Relaxed structures: I4/mmm SnF4(001) on Fm-3m NaCl(100)

1 cell of SnF4(001) on 1 of NaCl(100), with [010] along [011]; the film is strained by −3.4% and −3.4% in the plane and +0.4% along its normal. The learned potential PET-MAD placed the film on the substrate, for up to three pairs of terminations. DFT then relaxed up to 6 Å on each side of the interface, with the rest of the substrate held and the rest of the film rigid, and the same atoms of each slab alone.

The interface (7 Cl, 20 F, 7 Na and 5 Sn atoms), relaxed in r2SCAN+rVV10:
39
Lattice="3.9255 0 0 0 3.9255 0 0 0 51.2" pbc="T T F"
Cl 1.966 1.96 6.526
Na 0.003 3.925 6.633
Na 1.974 1.968 9.34
Cl 0.003 3.925 9.371
Na 0 0 12.139
Cl 1.963 1.963 12.139
Cl 0 0 14.914
Na 1.963 1.963 14.914
Na 0 0 17.69
Cl 1.963 1.963 17.69
Cl 0.009 0.001 20.469
Na 1.972 1.964 20.514
Na 0.017 0.002 23.197
Cl 1.981 1.965 23.342
F 0.036 0.003 25.475
F 2.002 0.002 27.319
F 0.042 1.964 27.319
Sn 0.038 0.002 27.354
F 2.018 1.974 29.284
F 0.037 3.925 29.251
F 2.013 0.008 31.183
F 0.052 1.971 31.185
Sn 2.015 1.971 31.185
F 0.053 0.007 33.094
F 2.013 1.97 33.095
Sn 0.052 0.008 35.004
F 2.015 0.008 35.004
F 0.05 1.97 35.002
F 0.05 0.007 36.914
F 2.016 1.97 36.913
F 2.013 0.008 38.821
F 0.052 1.971 38.823
Sn 2.015 1.971 38.823
F 2.014 1.972 40.723
F 0.045 0.009 40.834
Sn 0.043 0.002 42.734
F 2.005 0.009 42.752
F 0.06 1.966 42.754
F 0.028 0.003 44.617

The strained slab of I4/mmm SnF4(001) alone (20 F and 5 Sn atoms), relaxed in r2SCAN+rVV10:
25
Lattice="3.9255 0 0 0 3.9255 0 0 0 33.6" pbc="T T F"
F 0.056 0.008 7.234
Sn 0.056 0.007 9.112
F 2.019 0.009 9.084
F 0.061 1.97 9.083
F 0.057 0.007 11.01
F 2.024 1.971 11.082
F 2.024 0.009 12.979
F 0.064 1.973 12.981
Sn 2.026 1.972 12.981
F 0.065 0.009 14.89
F 2.024 1.972 14.891
Sn 0.064 0.01 16.8
F 2.026 0.01 16.8
F 0.062 1.972 16.798
F 0.061 0.009 18.71
F 2.027 1.972 18.709
F 2.024 0.009 20.617
F 0.064 1.973 20.619
Sn 2.026 1.972 20.619
F 2.025 1.974 22.52
F 0.056 0.01 22.631
Sn 0.054 0.004 24.53
F 2.017 0.01 24.549
F 0.071 1.968 24.551
F 0.04 0.005 26.413
